Relaxed surfaces of Ga7Ge3K3 (P4/nmm)

Miller indices refer to the conventional cell with roughly a = 4.5 Å, c = 29.2 Å. A slab's termination, or an adsorbate's site, needn't be the most stable one. Unless it was free, the lattice is the bulk crystal's, which may come from another functional.

A (001) slab (14 Ga, 6 Ge and 6 K atoms), relaxed in r2SCAN+rVV10:
26
Lattice="4.4402 0 0 0 4.4402 0 0 0 42.3412" pbc="T T F"
K 3.33 3.33 7.727
Ge 1.11 1.11 8.999
Ga 3.33 1.11 10.463
Ga 1.11 3.33 10.463
Ge 3.33 3.33 11.88
K 1.11 1.11 13.096
Ga 3.33 3.33 14.415
Ga 3.33 1.11 15.826
Ga 1.11 3.33 15.826
Ga 1.11 1.11 17.238
K 3.33 3.33 18.52
Ge 1.11 1.11 19.782
Ga 3.33 1.11 21.171
Ga 1.11 3.33 21.171
Ge 3.33 3.33 22.559
K 1.11 1.11 23.821
Ga 3.33 3.33 25.104
Ga 3.33 1.11 26.515
Ga 1.11 3.33 26.515
Ga 1.11 1.11 27.927
K 3.33 3.33 29.246
Ge 1.11 1.11 30.461
Ga 3.33 1.11 31.878
Ga 1.11 3.33 31.878
Ge 3.33 3.33 33.342
K 1.11 1.11 34.614

A (114) slab (56 Ga, 24 Ge and 24 K atoms), relaxed in r2SCAN+rVV10:
104
Lattice="6.2794 0 0 0 31.8084 0 0 0 27.3117" pbc="T T F"
K 2.983 22.187 7.872
K 3.064 16.06 8.006
Ga 4.625 25.167 7.961
K 0.021 7.489 8.264
Ge 6.211 15.047 8.349
Ga 6.159 20.758 8.352
Ge 3.166 6.49 8.635
Ge 6.19 23.375 8.696
Ga 4.325 19.133 8.813
Ga 1.758 19.168 8.866
Ga 6.189 17.407 9.297
K 0.057 1.682 9.368
Ga 4.655 4.768 9.548
K 3.106 10.164 9.491
Ga 1.346 13.388 9.515
Ga 4.82 13.376 9.518
Ga 1.693 4.76 9.55
Ga 3.214 0.223 9.701
Ge 3.252 26.127 9.8
K 0.137 27.309 9.854
Ge 6.239 11.311 10.046
Ga 1.377 30.376 10.11
Ga 5.062 30.373 10.075
Ge 3.189 2.743 10.154
Ga 1.57 24.289 10.509
Ga 3.231 28.619 10.556
Ga 4.749 24.22 10.658
Ga 3.107 20.065 10.936
Ge 3.085 14.087 11.232
Ge 0.033 5.538 11.429
Ga 1.339 18.241 11.532
Ga 4.836 18.249 11.548
K 6.247 21.307 11.451
Ge 3.085 22.479 11.622
K 6.223 15.211 11.904
K 3.164 6.735 11.993
Ga 1.624 3.559 12.232
Ga 4.735 3.555 12.235
Ga 1.528 12.08 12.164
Ga 4.665 12.082 12.16
Ga 3.081 16.481 12.186
Ga 0.045 31.13 12.246
K 6.254 8.967 12.444
Ge 0.064 24.996 12.587
K 3.186 0.572 12.811
Ga 1.782 29.262 12.811
Ga 4.609 29.26 12.815
Ge 3.104 10.156 13.028
Ge 0.047 1.684 13.14
K 3.186 26.139 13.116
Ga 0.047 27.443 13.484
Ga 1.591 23.119 13.656
Ga 4.689 23.143 13.656
Ga 6.233 18.819 13.828
Ge 6.233 12.77 14.172
K 3.094 20.122 14.196
Ge 3.175 4.297 14.284
K 3.093 13.882 14.501
Ga 1.671 17.002 14.496
Ga 4.497 17 14.501
Ge 6.215 21.266 14.725
K 0.025 5.486 14.868
Ga 4.752 2.373 15.148
Ga 1.545 10.898 15.077
Ga 4.655 10.894 15.079
Ga 6.234 15.131 15.066
Ga 3.199 29.781 15.126
Ga 1.614 2.371 15.151
K 3.115 7.719 15.319
K 0.056 31.051 15.407
Ge 3.194 23.783 15.689
Ga 1.443 28.013 15.764
Ga 4.94 28.021 15.779
Ge 6.247 8.915 15.883
K 0.032 24.955 15.86
Ge 3.195 0.366 16.08
Ga 3.172 26.197 16.376
Ga 1.53 22.042 16.654
Ga 3.049 17.643 16.755
Ga 4.71 21.973 16.803
Ge 3.091 11.711 17.157
Ga 1.218 15.889 17.237
Ga 4.902 15.886 17.202
Ge 0.041 3.142 17.265
K 6.143 18.953 17.458
Ge 3.028 20.135 17.512
Ga 3.065 14.231 17.61
Ga 1.46 1.078 17.794
Ga 4.933 1.066 17.797
K 3.174 4.289 17.821
Ga 1.624 9.686 17.763
Ga 4.587 9.693 17.761
K 6.222 12.772 17.944
Ga 0.091 28.855 18.015
Ga 4.521 27.094 18.445
Ga 1.954 27.129 18.499
Ge 0.089 22.887 18.616
Ge 3.113 7.964 18.677
K 6.258 6.965 19.048
Ga 0.121 25.504 18.959
Ge 0.069 31.215 18.963
K 3.215 30.202 19.305
Ga 1.655 21.095 19.351
K 3.296 24.075 19.44

A (100) slab (42 Ga, 18 Ge and 18 K atoms), relaxed in r2SCAN+rVV10:
78
Lattice="4.4402 0 0 0 29.2241 0 0 0 26.6605" pbc="T T F"
K 3.33 26.583 7.416
K 3.33 8.138 7.473
K 3.33 15.976 7.533
Ga 1.11 0.212 7.714
Ge 3.33 1.433 7.788
Ga 3.33 3.982 7.777
Ga 1.11 5.229 7.779
Ge 3.33 19.955 7.827
Ga 3.33 22.492 7.808
Ga 1.11 23.74 7.806
Ga 1.11 10.982 7.884
Ge 3.33 12.236 7.885
Ga 1.11 18.753 7.977
Ga 1.11 6.784 9.807
Ga 1.11 25.329 9.809
Ge 1.11 27.88 9.847
Ge 1.11 9.319 9.892
Ga 3.33 0.031 9.989
Ga 3.33 10.75 10.032
Ge 1.11 17.098 9.97
K 1.11 2.663 10.085
Ga 3.33 5.294 10.061
K 1.11 13.564 10.095
Ga 3.33 18.57 10.097
Ga 3.33 23.843 10.076
K 1.11 21.202 10.157
Ga 1.11 5.372 12.113
K 3.33 8.062 12.128
Ga 1.11 23.939 12.138
K 3.33 26.599 12.145
Ga 1.11 0.029 12.2
Ga 1.11 10.743 12.165
Ge 3.33 12.2 12.248
K 3.33 15.85 12.199
Ge 3.33 1.397 12.259
Ga 3.33 3.948 12.323
Ga 1.11 18.563 12.289
Ge 3.33 19.958 12.31
Ga 3.33 22.512 12.355
Ga 1.11 6.712 14.306
Ga 1.11 25.277 14.337
Ge 1.11 9.266 14.35
Ga 3.33 10.661 14.371
Ge 1.11 17.024 14.412
Ge 1.11 27.827 14.401
K 1.11 2.625 14.515
Ga 3.33 5.285 14.523
K 1.11 13.374 14.461
Ga 3.33 18.481 14.496
K 1.11 21.162 14.532
Ga 3.33 23.852 14.547
Ga 3.33 29.195 14.46
K 3.33 8.022 16.503
Ga 1.11 5.381 16.584
Ga 1.11 10.654 16.563
K 3.33 15.66 16.566
Ga 1.11 18.474 16.628
Ga 1.11 23.93 16.599
K 3.33 26.561 16.575
Ge 3.33 12.126 16.691
Ga 1.11 29.193 16.672
Ge 3.33 1.344 16.814
Ge 3.33 19.906 16.769
Ga 3.33 3.895 16.851
Ga 3.33 22.44 16.854
Ga 3.33 10.471 18.683
Ge 1.11 9.269 18.834
Ge 1.11 16.988 18.776
Ga 3.33 18.242 18.776
Ga 3.33 5.484 18.854
Ga 1.11 6.732 18.852
Ga 3.33 23.995 18.882
Ga 1.11 25.242 18.884
Ge 1.11 27.791 18.872
Ga 3.33 29.012 18.947
K 1.11 13.248 19.128
K 1.11 2.641 19.245
K 1.11 21.086 19.187

A (115) slab (56 Ga, 24 Ge and 24 K atoms), relaxed in r2SCAN+rVV10 with the first 48 atoms held:
104
Lattice="6.2794 0 0 3.1397 33.1737 0 0 0 26.1829" pbc="T T F"
Ge 6.279 29.192 10.98
K 6.279 9.568 11.13
Ga 1.57 6.449 11.237
Ga 4.71 6.449 11.237
Ga 6.279 23.032 11.235
K 6.279 3.39 11.376
Ga 1.57 0.245 11.468
Ga 4.71 0.245 11.468
Ge 6.279 16.828 11.467
K 3.14 30.302 11.577
Ga 4.71 27.231 11.708
Ga 7.849 27.231 11.708
K 3.14 24.159 11.84
Ga 4.71 21.043 11.949
Ga 7.849 21.043 11.949
Ge 3.14 4.459 11.95
K 3.14 17.897 12.041
Ga 1.57 14.838 12.18
Ga 4.71 14.838 12.18
Ga 6.279 31.429 12.182
K 3.14 11.72 12.287
Ge 6.279 25.269 12.437
Ga 6.279 19.053 12.662
Ge 6.279 12.808 12.871
Ge 6.279 6.994 13.312
Ga 6.279 0.748 13.521
Ge 3.14 27.707 13.746
K 3.14 8.082 13.896
Ga 1.57 4.963 14.003
Ga 4.71 4.963 14.003
Ga 3.14 21.546 14.001
K 3.14 1.905 14.142
Ge 3.14 15.343 14.233
Ga 4.71 31.933 14.234
Ga 7.849 31.933 14.234
K 6.279 28.817 14.342
Ga 4.71 25.745 14.474
Ga 7.849 25.745 14.474
K 6.279 22.673 14.606
Ge 6.279 2.973 14.716
Ga 4.71 19.557 14.715
Ga 7.849 19.557 14.715
K 6.279 16.411 14.807
Ga 1.57 13.353 14.946
Ga 4.71 13.353 14.946
Ga 3.14 29.944 14.948
K 6.279 10.234 15.052
Ge 3.14 23.783 15.203
K 3.14 10.644 7.689
Ge 6.279 9.557 7.774
K 6.279 31.483 7.911
K 3.14 4.64 8.242
Ge 3.14 30.418 8.184
Ga 6.279 3.072 8.29
K 6.279 19.11 8.356
Ga 1.443 7.751 8.596
Ga 4.836 7.751 8.596
Ge 3.14 18.101 8.604
Ga 3.14 23.848 8.617
K 6.279 25.442 8.593
Ga 1.847 1.395 8.779
Ga 4.433 1.395 8.779
Ge 6.279 5.681 9.068
Ga 4.628 28.62 9.07
Ga 7.93 28.62 9.07
Ga 4.977 22.183 9.19
Ga 7.581 22.183 9.19
K 6.279 13.17 9.296
Ga 3.14 32.768 9.288
Ga 1.711 16.32 9.594
Ga 4.569 16.32 9.594
Ge 3.14 26.562 9.558
Ga 3.14 20.409 9.775
Ge 3.14 14.228 10.029
Ge 3.14 8.449 10.487
Ga 3.14 2.203 10.903
Ga 3.14 17.599 15.28
Ge 3.14 11.353 15.696
Ge 3.14 5.574 16.154
Ga 6.279 32.567 16.408
Ga 1.711 3.482 16.589
Ga 4.569 3.482 16.589
Ge 6.279 26.414 16.625
K 6.279 6.632 16.887
Ga 6.279 20.208 16.894
Ga 4.442 30.792 16.993
Ga 8.117 30.792 16.993
Ge 6.279 14.121 17.115
Ga 4.791 24.355 17.113
Ga 7.768 24.355 17.113
Ga 1.847 18.407 17.404
Ga 4.433 18.407 17.404
Ge 3.14 1.701 17.579
Ga 1.443 12.051 17.587
Ga 4.836 12.051 17.587
K 3.14 27.533 17.59
Ga 6.279 29.128 17.566
K 6.279 0.691 17.827
K 3.14 15.162 17.941
Ga 6.279 16.73 17.893
Ge 6.279 22.558 17.999
K 3.14 21.492 18.272
Ge 6.279 10.245 18.409
K 3.14 9.158 18.494

A (113) slab (56 Ga, 24 Ge and 24 K atoms), relaxed in r2SCAN+rVV10:
104
Lattice="6.2794 0 0 3.1397 30.7046 0 0 0 27.229" pbc="T T F"
Ge 6.279 18.377 7.643
K 6.279 30.529 7.763
K 3.14 19.794 7.857
Ga 1.301 2.953 8.02
Ga 4.978 2.953 8.02
Ge 3.14 29.109 8.117
K 6.279 11.076 8.161
Ge 3.14 10.126 8.574
Ga 6.279 0.821 8.698
Ga 6.279 20.425 8.981
Ga 4.869 16.904 9.11
Ga 7.689 16.904 9.11
K 6.279 24.467 9.105
Ga 4.939 27.611 9.076
Ga 7.62 27.611 9.076
K 3.14 13.736 9.347
Ga 3.14 3.946 9.494
Ga 1.701 8.433 9.582
Ga 4.578 8.433 9.582
Ga 3.14 23.399 9.602
K 6.279 5.461 9.852
Ge 6.279 14.925 9.876
Ge 3.14 25.91 9.969
Ge 3.14 6.425 10.279
Ga 4.762 21.728 10.513
Ga 7.796 21.728 10.513
Ga 1.472 2.068 10.594
Ga 4.807 2.068 10.594
Ge 3.14 17.603 10.832
Ge 6.279 28.619 11.137
Ge 6.279 9.235 11.396
K 6.279 18.687 11.522
K 3.14 29.715 11.466
Ga 3.14 19.996 11.572
Ga 3.14 0.367 11.702
K 3.14 10.488 11.945
Ga 4.692 15.739 11.956
Ga 7.866 15.739 11.956
Ga 4.65 26.799 12.039
Ga 7.909 26.799 12.039
Ga 1.6 7.313 12.338
Ga 4.679 7.313 12.338
K 6.279 12.68 12.367
Ga 6.279 22.613 12.447
Ga 6.279 3.007 12.553
K 3.14 23.836 12.837
K 3.14 4.251 12.912
Ge 3.14 13.855 12.908
Ge 6.279 25.091 13.069
Ge 6.279 5.467 13.308
Ga 1.584 1.219 13.643
Ga 4.696 1.219 13.643
Ga 4.696 20.817 13.586
Ga 7.863 20.817 13.586
Ge 6.279 16.569 13.92
Ge 3.14 27.649 14.16
Ge 3.14 8.181 14.321
K 3.14 17.785 14.317
K 6.279 28.905 14.392
Ga 6.279 19.029 14.676
Ga 3.14 30.128 14.782
K 6.279 9.357 14.862
Ga 1.6 14.723 14.891
Ga 4.679 14.723 14.891
Ga 4.769 25.941 15.19
Ga 7.79 25.941 15.19
Ga 1.587 6.298 15.273
Ga 4.692 6.298 15.273
K 3.14 11.549 15.284
Ga 3.14 21.669 15.527
Ga 3.14 2.04 15.657
K 6.279 3.349 15.707
Ge 6.279 12.801 15.833
K 6.279 23.026 15.763
Ge 3.14 24.122 16.092
Ge 3.14 4.433 16.397
Ga 4.807 19.969 16.635
Ga 7.752 19.969 16.635
Ga 1.517 0.308 16.716
Ga 4.762 0.308 16.716
Ge 3.14 15.611 16.95
Ge 6.279 26.831 17.26
Ge 6.279 7.111 17.353
K 6.279 16.576 17.377
Ga 1.701 13.603 17.647
Ga 4.578 13.603 17.647
Ga 6.279 29.342 17.627
Ga 3.14 18.091 17.735
K 3.14 8.3 17.882
Ga 1.41 5.132 18.119
Ga 4.869 5.132 18.119
K 3.14 28.274 18.124
Ga 6.279 1.611 18.248
Ga 4.48 25.13 18.153
Ga 8.078 25.13 18.153
Ga 6.279 21.215 18.531
Ge 3.14 11.911 18.655
K 6.279 10.96 19.068
Ge 6.279 23.632 19.112
Ga 4.978 19.084 19.209
Ga 7.581 19.084 19.209
K 3.14 2.242 19.372
K 3.14 22.211 19.466
Ge 6.279 3.659 19.586

A (201) slab (70 Ga, 30 Ge and 30 K atoms), relaxed in r2SCAN+rVV10:
130
Lattice="4.4402 0 0 0 58.6167 0 0 0 26.6286" pbc="T T F"
Ga 3.33 0.128 7.825
K 3.33 31.958 7.846
Ge 1.11 1.343 7.903
Ga 1.11 3.853 8.172
K 1.11 8.039 8.202
Ga 3.33 5.168 8.321
Ga 1.11 34.649 8.278
Ga 3.33 35.949 8.353
Ge 3.33 38.464 8.453
K 3.33 42.476 8.468
K 1.11 15.771 8.675
Ga 1.11 39.654 8.689
Ga 3.33 10.787 8.768
Ge 1.11 12.023 8.815
K 3.33 50.275 9.025
Ge 3.33 46.207 9.068
Ge 1.11 19.79 9.214
Ga 1.11 47.442 9.183
Ga 3.33 18.566 9.258
Ga 1.11 22.315 9.435
K 1.11 26.436 9.393
Ga 3.33 23.598 9.553
Ga 1.11 53.14 9.57
Ga 3.33 54.408 9.66
Ge 3.33 56.967 9.683
Ga 3.33 29.134 9.855
Ga 1.11 58.354 9.992
Ge 1.11 30.426 10.114
Ga 1.11 32.962 10.248
K 3.33 2.398 10.337
Ga 1.11 5.056 10.506
Ga 3.33 6.518 10.527
Ga 3.33 34.408 10.483
Ge 3.33 9.038 10.728
K 1.11 37.054 10.728
Ga 3.33 39.676 10.814
Ge 1.11 41.145 10.824
Ga 1.11 10.462 10.908
K 3.33 13.232 11.123
Ge 3.33 16.788 11.171
K 1.11 44.682 11.181
Ga 1.11 18.245 11.366
Ga 3.33 47.468 11.352
Ge 1.11 48.906 11.363
Ga 1.11 51.432 11.51
K 3.33 20.862 11.628
Ga 3.33 25.014 11.713
Ga 1.11 23.535 11.771
Ga 3.33 52.877 11.794
Ge 3.33 27.557 11.964
K 1.11 55.612 11.956
Ga 3.33 58.201 12.138
Ga 1.11 28.895 12.201
Ge 1.11 0.947 12.379
K 3.33 31.513 12.506
Ga 1.11 3.493 12.571
Ga 3.33 4.932 12.716
Ga 1.11 34.176 12.705
Ga 3.33 35.593 12.768
K 1.11 7.675 12.908
Ge 3.33 38.159 12.942
Ga 1.11 39.542 13.046
Ga 3.33 10.285 13.095
Ge 1.11 11.744 13.195
K 3.33 42.17 13.215
K 1.11 15.438 13.413
Ge 3.33 45.864 13.433
Ga 1.11 47.323 13.534
Ga 3.33 18.066 13.583
Ge 1.11 19.449 13.687
K 3.33 49.933 13.72
Ga 1.11 22.015 13.861
Ga 3.33 23.432 13.924
Ga 1.11 52.675 13.913
K 1.11 26.094 14.123
Ga 3.33 54.114 14.058
Ge 3.33 56.66 14.249
Ga 3.33 28.713 14.428
Ga 1.11 58.023 14.49
K 3.33 1.996 14.673
Ge 1.11 30.05 14.665
Ga 1.11 4.731 14.835
Ga 1.11 32.594 14.915
Ga 3.33 34.073 14.857
K 1.11 36.745 15
Ga 3.33 6.176 15.119
Ge 3.33 8.701 15.266
Ga 1.11 10.14 15.277
Ga 3.33 39.362 15.263
K 3.33 12.926 15.448
Ge 1.11 40.82 15.458
K 1.11 44.376 15.506
Ga 3.33 47.145 15.721
Ge 3.33 16.463 15.804
Ga 1.11 17.932 15.815
K 3.33 20.554 15.901
Ge 1.11 48.57 15.9
Ga 1.11 23.2 16.146
Ga 1.11 51.089 16.102
Ga 3.33 52.551 16.122
K 1.11 55.21 16.291
Ga 3.33 24.645 16.381
Ge 3.33 27.181 16.515
Ga 3.33 57.87 16.637
Ga 1.11 28.473 16.774
Ge 1.11 0.641 16.946
Ga 1.11 3.199 16.969
Ga 3.33 4.467 17.059
Ga 1.11 34.01 17.076
K 3.33 31.172 17.236
Ga 3.33 35.293 17.193
Ga 3.33 10.166 17.446
Ge 3.33 37.817 17.415
Ga 1.11 39.042 17.371
K 1.11 7.333 17.604
Ge 1.11 11.401 17.56
Ge 3.33 45.585 17.813
Ga 3.33 17.953 17.939
Ga 1.11 46.821 17.861
K 3.33 41.837 17.953
K 1.11 15.131 18.16
Ge 1.11 19.144 18.175
Ga 1.11 21.659 18.276
Ga 1.11 52.44 18.308
Ga 3.33 22.958 18.351
K 3.33 49.568 18.427
Ga 3.33 53.755 18.456
Ge 3.33 56.265 18.726
K 1.11 25.649 18.782
Ga 1.11 57.48 18.803

A (116) slab (56 Ga, 24 Ge and 24 K atoms), relaxed in r2SCAN+rVV10 with the first 48 atoms held:
104
Lattice="6.2794 0 0 0 34.7696 0 0 0 25.6137" pbc="T T F"
K 0 9.055 10.83
Ge 3.14 26.577 10.918
Ga 1.57 12.173 10.971
Ga 4.71 12.173 10.971
K 0 15.233 11.076
Ga 1.57 18.376 11.235
Ga 4.71 18.376 11.235
Ga 3.14 32.79 11.187
K 0 21.491 11.375
Ge 3.14 4.263 11.476
Ge 3.14 10.094 11.499
Ga 1.57 24.563 11.487
Ga 4.71 24.563 11.487
K 0 27.636 11.6
Ga 1.57 30.75 11.74
Ga 4.71 30.75 11.74
Ga 3.14 16.336 11.787
K 0 33.893 11.899
Ga 1.57 2.184 12.003
Ga 4.71 2.184 12.003
K 0 5.301 12.145
Ge 3.14 22.55 12.057
Ga 3.14 28.711 12.293
Ge 3.14 0.143 12.556
Ge 0 12.512 13.058
Ga 0 18.714 13.32
K 3.14 7.354 13.469
Ga 1.57 10.472 13.61
Ga 4.71 10.472 13.61
Ge 0 24.876 13.556
K 3.14 13.532 13.715
Ga 0 31.089 13.826
Ga 1.57 16.675 13.873
Ga 4.71 16.675 13.873
K 3.14 19.79 14.014
Ge 0 2.562 14.115
Ge 0 8.393 14.138
Ga 1.57 22.862 14.126
Ga 4.71 22.862 14.126
K 3.14 25.935 14.239
Ga 0 14.635 14.426
Ga 1.57 29.049 14.379
Ga 4.71 29.049 14.379
K 3.14 32.192 14.537
Ga 1.57 0.483 14.642
Ga 4.71 0.483 14.642
Ge 0 20.849 14.696
K 3.14 3.6 14.784
K 3.14 16.79 7.455
Ge 0 15.779 7.628
K 3.14 10.919 8.03
K 3.14 29.085 8.032
Ga 0 21.416 8.143
Ge 0 28.019 8.216
K 3.14 23.023 8.292
Ga 1.401 13.929 8.509
Ga 4.879 13.929 8.509
Ga 1.857 19.76 8.654
Ga 4.422 19.76 8.654
K 3.14 0.621 8.803
Ge 0 5.536 8.82
Ge 0 11.797 8.795
Ga 0 33.835 8.778
K 3.14 6.6 8.937
Ga 0 17.947 9.027
Ga 1.471 26.161 8.982
Ga 4.808 26.161 8.982
Ga 1.829 32.095 9.077
Ga 4.451 32.095 9.077
Ge 0 24.065 9.293
Ga 1.47 3.68 9.492
Ga 4.809 3.68 9.492
Ga 0 30.265 9.511
Ge 0 1.591 9.785
Ge 3.14 14.259 10.36
Ga 3.14 20.379 10.828
Ga 0 27.047 14.786
Ge 0 33.166 15.254
Ge 3.14 11.065 15.829
Ga 1.669 8.976 16.122
Ga 4.61 8.976 16.122
Ga 3.14 17.16 16.102
Ge 3.14 23.36 16.321
Ga 1.311 15.331 16.536
Ga 4.968 15.331 16.536
Ga 1.669 21.264 16.632
Ga 4.611 21.264 16.632
Ga 3.14 29.478 16.587
K 0 6.055 16.676
Ge 3.14 0.859 16.819
Ge 3.14 7.12 16.794
K 0 12.035 16.811
Ga 3.14 13.59 16.836
Ga 1.282 27.665 16.96
Ga 4.997 27.665 16.96
Ga 1.739 33.496 17.105
Ga 4.54 33.496 17.105
K 0 24.402 17.322
Ge 3.14 19.406 17.398
Ga 3.14 26.009 17.471
K 0 1.737 17.584
K 0 18.34 17.582
Ge 3.14 31.646 17.985
K 0 30.635 18.159

A (101) slab (42 Ga, 18 Ge and 18 K atoms), relaxed in r2SCAN+rVV10:
78
Lattice="4.4402 0 0 0 29.5595 0 0 0 28.5015" pbc="T T F"
K 1.11 7.914 7.764
Ga 1.11 23.856 8.031
Ga 3.33 25.093 8.166
Ga 3.33 10.582 8.404
Ge 1.11 11.827 8.548
Ge 3.33 27.61 8.565
Ga 1.11 28.839 8.646
K 1.11 15.571 8.696
K 3.33 2.101 8.798
Ga 3.33 18.259 9.472
Ga 1.11 4.857 9.574
Ge 1.11 19.452 9.559
Ga 1.11 21.953 9.66
Ga 3.33 6.088 9.843
Ge 3.33 8.631 10.161
Ga 3.33 23.438 10.219
Ga 1.11 10.057 10.48
K 1.11 26.064 10.661
K 3.33 12.839 10.926
Ga 3.33 28.675 10.937
Ge 1.11 0.491 11.004
Ge 3.33 16.367 11.243
Ga 1.11 3.009 11.317
Ga 1.11 17.796 11.607
Ga 3.33 4.421 11.832
K 3.33 20.468 11.965
K 1.11 7.137 12.216
Ga 1.11 23.046 12.187
Ga 3.33 9.757 12.596
Ga 3.33 24.428 12.7
Ge 1.11 11.177 12.87
Ge 3.33 26.988 12.984
Ga 1.11 28.358 13.132
K 1.11 14.831 13.287
K 3.33 1.433 13.467
Ga 3.33 17.535 13.725
Ga 1.11 4.075 13.806
Ge 1.11 18.912 13.959
Ga 1.11 21.462 14.241
Ga 3.33 5.43 14.261
Ge 3.33 7.98 14.543
Ga 3.33 22.817 14.696
Ga 1.11 9.356 14.776
K 1.11 25.458 15.035
K 3.33 12.061 15.214
Ga 3.33 28.093 15.369
Ge 1.11 29.463 15.518
Ge 3.33 15.714 15.631
Ga 1.11 2.463 15.802
Ga 1.11 17.135 15.905
Ga 3.33 3.846 16.314
K 3.33 19.754 16.285
K 1.11 6.424 16.536
Ga 1.11 22.471 16.669
Ga 3.33 9.095 16.894
Ga 3.33 23.883 17.185
Ge 1.11 10.525 17.258
Ge 3.33 26.401 17.498
K 1.11 14.052 17.576
Ga 1.11 27.776 17.565
K 3.33 0.828 17.841
Ga 3.33 16.834 18.021
Ga 1.11 3.454 18.283
Ge 1.11 18.261 18.34
Ga 1.11 20.804 18.659
Ga 3.33 4.939 18.842
Ge 3.33 7.439 18.943
Ga 3.33 22.034 18.928
Ga 1.11 8.632 19.03
K 1.11 24.79 19.703
K 3.33 11.32 19.805
Ga 3.33 27.612 19.856
Ge 1.11 28.841 19.936
Ge 3.33 15.064 19.953
Ga 1.11 16.31 20.097
Ga 1.11 1.799 20.335
Ga 3.33 3.036 20.47
K 3.33 18.978 20.738

A (113) slab (56 Ga, 24 Ge and 24 K atoms), relaxed in r2SCAN+rVV10:
104
Lattice="6.2794 0 0 3.1397 30.7046 0 0 0 27.5133" pbc="T T F"
K 3.171 16.352 7.671
Ga 4.728 29.247 7.914
K 6.427 26.253 8.121
Ga 4.501 9.929 8.245
K 6.218 6.948 8.519
Ga 1.842 10.094 8.559
K 6.396 20.245 8.586
Ge 6.302 16.689 8.74
Ga 3.266 24.845 8.721
Ge 3.217 27.494 8.79
Ga 3.046 5.427 8.983
Ge 3.076 7.957 9.225
Ge 3.26 19.304 9.286
Ga 5.118 23.327 9.4
Ga 1.179 3.867 9.516
Ga 7.671 23.358 9.456
K 6.128 0.826 9.579
Ga 4.908 3.877 9.557
Ge 6.165 30.349 9.595
Ge 6.249 10.936 10.039
Ga 3.031 2.194 10.119
Ga 3.264 21.674 10.058
K 3.19 12.407 10.375
Ga 7.874 17.701 10.394
Ga 4.804 17.656 10.471
Ga 7.85 28.61 10.506
Ga 4.652 28.553 10.655
Ga 4.636 9.099 11.063
K 6.307 14.472 11.091
Ga 1.535 9.039 11.158
Ga 6.321 24.479 11.407
Ge 3.147 15.755 11.47
Ga 6.221 4.879 11.611
K 3.174 25.761 11.754
Ge 6.327 26.95 11.797
K 3.072 6.16 12.01
Ge 6.175 7.325 12.239
Ga 4.594 22.741 12.21
Ga 8.089 22.733 12.193
Ga 1.669 3.079 12.311
Ga 4.475 3.077 12.307
Ge 6.383 18.614 12.312
Ge 3.078 29.538 12.5
K 3.212 19.659 12.681
K 3.088 0.011 12.89
Ge 3.129 10.05 13.017
Ga 6.35 21.037 13.006
Ga 6.224 1.347 13.13
Ga 4.776 16.717 13.323
K 6.264 11.256 13.406
Ga 7.893 16.708 13.354
Ga 4.738 27.825 13.762
Ga 7.82 27.805 13.752
K 3.155 13.67 14.108
Ga 1.526 8.217 14.159
Ga 4.643 8.209 14.19
Ga 3.195 23.579 14.384
Ga 3.069 3.888 14.507
Ge 6.29 14.876 14.496
K 6.331 24.915 14.623
K 6.207 5.267 14.832
Ge 3.201 26.093 15.013
Ge 3.036 6.312 15.202
Ga 4.944 21.849 15.207
Ga 7.75 21.847 15.203
Ga 1.33 2.192 15.32
Ga 4.825 2.184 15.303
Ge 3.244 17.6 15.274
K 6.347 18.766 15.503
Ge 6.232 28.68 15.717
K 3.105 29.869 15.76
Ga 3.198 20.047 15.902
Ge 6.272 9.171 16.043
Ga 3.098 0.446 16.106
K 3.112 10.454 16.422
Ga 7.884 15.887 16.355
Ga 4.783 15.827 16.451
Ga 7.907 27.077 16.858
Ga 4.615 7.269 17.042
Ga 4.709 27.02 17.007
Ga 1.545 7.225 17.119
K 6.229 12.519 17.138
Ga 6.388 22.731 17.394
Ga 6.155 3.252 17.455
Ge 3.17 13.989 17.475
K 3.291 24.099 17.935
Ge 6.394 25.281 17.918
Ga 4.511 21.049 17.956
Ga 8.24 21.059 17.997
Ga 1.748 1.568 18.057
Ga 4.301 1.599 18.113
Ge 6.159 5.622 18.227
Ge 6.343 16.968 18.288
Ga 6.373 19.499 18.53
Ge 3.063 28.136 18.723
Ga 6.153 0.08 18.792
Ge 3.118 8.236 18.774
K 3.023 4.681 18.927
Ga 7.577 14.831 18.954
K 3.201 17.978 18.994
Ga 4.918 14.997 19.268
K 6.132 29.377 19.393
Ga 7.831 26.384 19.6
K 6.248 8.573 19.842
